Relaxed surfaces of Ag8MgAl7O16 (R-3m)

Miller indices refer to the conventional cell with roughly a = 5.8 Å, c = 36.4 Å. A slab's termination, or an adsorbate's site, needn't be the most stable one. Unless it was free, the lattice is the bulk crystal's, which may come from another functional.

A (01-12) slab with O2H added as an adsorbate (Ag32Al28HMg4O66), relaxed in RPBE with the first 64 atoms held:
131
Lattice="11.9021 0 0 0 12.8306 0 0 0 23.0321" pbc="T T F"
O 0 0.393 5.88
O 5.951 0.393 5.88
O 2.976 0.52 6.02
O 8.927 0.52 6.02
O 0 6.827 5.976
O 2.976 6.831 5.974
O 5.951 6.827 5.976
O 8.927 6.831 5.974
Ag 0 2.49 6.34
Ag 5.951 2.49 6.34
Ag 2.976 8.957 6.271
Ag 8.927 8.957 6.271
Ag 2.976 2.554 6.421
Ag 8.927 2.554 6.421
Ag 0 8.934 6.374
Ag 5.951 8.934 6.374
Al 1.488 5.899 6.615
Al 4.463 5.899 6.615
Al 7.439 5.899 6.615
Al 10.414 5.899 6.615
Al 1.488 12.317 6.578
Al 4.463 12.317 6.578
Al 7.439 12.317 6.578
Al 10.414 12.317 6.578
O 2.976 11.049 6.65
O 8.927 11.049 6.65
O 0 10.984 6.95
O 5.951 10.984 6.95
O 0 4.578 6.995
O 2.976 4.602 7.008
O 5.951 4.578 6.995
O 8.927 4.602 7.008
O 1.489 6.19 8.434
O 4.462 6.19 8.434
O 7.44 6.19 8.434
O 10.413 6.19 8.434
O 1.405 12.638 8.394
O 4.546 12.638 8.394
O 7.356 12.638 8.394
O 10.497 12.638 8.394
Ag 1.476 1.81 8.993
Ag 4.475 1.81 8.993
Ag 7.427 1.81 8.993
Ag 10.426 1.81 8.993
Al 0 5.035 9.005
Al 2.976 5.035 9.005
Al 5.951 5.035 9.005
Al 8.927 5.035 9.005
Ag 1.476 8.261 9.017
Ag 4.475 8.261 9.017
Ag 7.427 8.261 9.017
Ag 10.426 8.261 9.017
Al 0 11.45 9.005
Mg 2.976 11.45 9.005
Al 5.951 11.45 9.005
Mg 8.927 11.45 9.005
O 1.489 3.881 9.576
O 4.462 3.881 9.576
O 7.44 3.881 9.576
O 10.413 3.881 9.576
O 1.405 10.263 9.617
O 4.546 10.263 9.617
O 7.356 10.263 9.617
O 10.497 10.263 9.617
O 0.001 5.512 10.912
O 2.972 5.498 10.905
O 5.952 5.516 10.906
O 8.927 5.498 10.903
O 5.955 11.936 10.948
O 0.002 11.925 10.964
O 2.968 11.87 11.069
O 8.924 11.887 11.058
Al 1.485 4.36 11.449
Ag 0 1.109 11.509
Ag 2.972 1.08 11.511
Ag 5.954 1.12 11.501
Ag 8.926 1.092 11.501
Al 4.466 4.373 11.456
Al 7.438 4.372 11.454
Al 10.414 4.371 11.457
Ag 2.968 7.524 11.523
Ag 8.926 7.529 11.503
Ag 5.956 7.573 11.519
Ag 11.899 7.568 11.542
Al 1.475 10.744 11.496
Al 4.489 10.769 11.497
Al 7.429 10.754 11.513
Al 10.416 10.757 11.511
O 2.978 3.186 11.943
O 5.952 3.206 11.949
O 8.926 3.195 11.946
O 11.898 3.196 11.946
O 0.019 9.622 12.01
O 2.963 9.56 12.047
O 5.938 9.62 11.99
O 8.927 9.569 11.997
O 1.485 4.743 13.42
O 4.462 4.784 13.416
O 7.438 4.773 13.435
O 10.416 4.772 13.435
O 4.41 11.241 13.477
O 7.524 11.19 13.517
O 10.306 11.212 13.504
O 1.584 11.181 13.582
Al 2.976 3.448 13.781
Al 11.897 3.444 13.786
Al 5.956 3.469 13.787
Al 8.925 3.454 13.784
Al 3.037 10.014 13.843
Al 8.913 9.853 13.859
Mg 5.952 9.908 14.02
Mg 11.843 9.977 14.012
Ag 1.512 0.407 14.124
Ag 4.459 0.443 14.081
Ag 7.469 0.403 14.068
Ag 10.377 0.413 14.073
Ag 7.473 6.835 14.093
Ag 10.366 6.843 14.1
Ag 4.447 6.863 14.067
Ag 1.477 6.744 14.153
O 1.486 2.52 14.428
O 4.469 2.548 14.437
O 7.437 2.52 14.417
O 10.412 2.521 14.425
O 7.545 8.843 14.564
O 10.295 8.863 14.566
O 1.58 8.828 14.668
O 4.289 8.93 14.685
H 3.644 8.571 16.037
O 1.899 9.208 16.176
O 2.841 8.316 16.664

A (01-12) slab with O2H added as an adsorbate (Ag32Al28HMg4O66), relaxed in RPBE with the first 64 atoms held:
131
Lattice="11.9021 0 0 0 12.8306 0 0 0 23.0321" pbc="T T F"
O 1.487 2.539 6.026
O 4.465 2.539 6.026
O 7.438 2.539 6.026
O 10.416 2.539 6.026
O 1.608 8.873 5.953
O 4.343 8.873 5.953
O 7.559 8.873 5.953
O 10.294 8.873 5.953
Ag 1.514 0.423 6.44
Ag 4.437 0.423 6.44
Ag 7.465 0.423 6.44
Ag 10.388 0.423 6.44
Ag 1.528 6.865 6.417
Ag 4.423 6.865 6.417
Ag 7.479 6.865 6.417
Ag 10.374 6.865 6.417
Mg 0 9.906 6.538
Mg 5.951 9.906 6.538
Al 0 3.481 6.65
Al 2.976 3.477 6.654
Al 5.951 3.481 6.65
Al 8.927 3.477 6.654
Al 2.976 9.887 6.653
Al 8.927 9.887 6.653
O 1.486 4.794 7.035
O 4.465 4.794 7.035
O 7.437 4.794 7.035
O 10.416 4.794 7.035
O 1.574 11.216 7.026
O 4.377 11.216 7.026
O 7.525 11.216 7.026
O 10.328 11.216 7.026
O 0 3.197 8.472
O 2.976 3.191 8.475
O 5.951 3.197 8.472
O 8.927 3.191 8.475
O 2.976 9.568 8.484
O 8.927 9.568 8.484
O 0 9.612 8.571
O 5.951 9.612 8.571
Ag 0 1.14 9.043
Ag 2.976 1.114 9.036
Ag 5.951 1.14 9.043
Ag 8.927 1.114 9.036
Al 1.488 4.345 9.044
Al 4.463 4.345 9.044
Al 7.439 4.345 9.044
Al 10.414 4.345 9.044
Ag 2.976 7.55 9.045
Ag 8.927 7.55 9.045
Al 1.488 10.76 9.044
Al 4.463 10.76 9.044
Al 7.439 10.76 9.044
Al 10.414 10.76 9.044
Ag 0 7.576 9.052
Ag 5.951 7.576 9.052
O 2.976 11.909 9.517
O 8.927 11.909 9.517
O 0 5.499 9.614
O 2.976 5.493 9.617
O 5.951 5.499 9.614
O 8.927 5.493 9.617
O 0 11.953 9.604
O 5.951 11.953 9.604
O 1.488 3.873 10.943
O 4.466 3.876 10.939
O 7.44 3.872 10.941
O 10.411 3.873 10.94
O 4.543 10.289 10.948
O 7.359 10.289 10.949
O 10.492 10.287 10.946
O 1.407 10.269 10.952
Al 0.006 5.014 11.518
Al 2.969 5.021 11.512
Al 5.953 5.01 11.49
Al 8.927 5.015 11.489
Ag 4.476 8.294 11.529
Ag 7.43 8.291 11.531
Ag 10.42 8.288 11.525
Al 0.001 11.44 11.538
Al 5.95 11.448 11.537
Ag 1.475 1.834 11.574
Ag 4.471 1.835 11.569
Ag 7.428 1.83 11.566
Ag 10.427 1.833 11.568
Ag 1.478 8.258 11.563
Mg 2.972 11.444 11.552
Mg 8.926 11.452 11.551
O 4.475 6.204 11.975
O 7.437 6.192 11.974
O 10.4 6.194 11.969
O 1.493 6.165 12.063
O 1.399 12.631 12.126
O 4.55 12.634 12.128
O 7.348 12.633 12.129
O 10.502 12.633 12.127
O 3.04 4.61 13.425
O 11.847 4.583 13.448
O 5.964 4.602 13.464
O 8.914 4.632 13.46
O 5.95 11.012 13.609
O 11.901 11.012 13.597
Al 4.484 5.916 13.804
Al 7.441 5.93 13.813
Al 10.403 5.936 13.809
O 2.973 11.08 13.884
O 8.926 11.082 13.891
Al 1.482 12.347 13.95
Al 10.415 12.347 13.95
Al 1.466 5.804 13.983
Al 4.462 12.347 13.95
Al 7.434 12.346 13.951
Ag 2.987 2.593 14.107
Ag 8.922 2.592 14.096
Ag 5.957 8.96 14.142
Ag 11.886 8.964 14.101
Ag 5.953 2.526 14.173
Ag 11.884 2.522 14.194
Ag 2.987 8.989 14.226
Ag 8.923 8.992 14.226
O 8.916 6.872 14.448
O 11.864 6.891 14.414
O 2.971 0.553 14.497
O 8.923 0.556 14.493
O 3.021 6.86 14.505
O 5.959 6.852 14.458
O 5.948 0.433 14.638
O 11.899 0.424 14.642
O 1.444 4.942 15.747
H 2.708 6.282 16.088
O 2.259 5.592 16.681
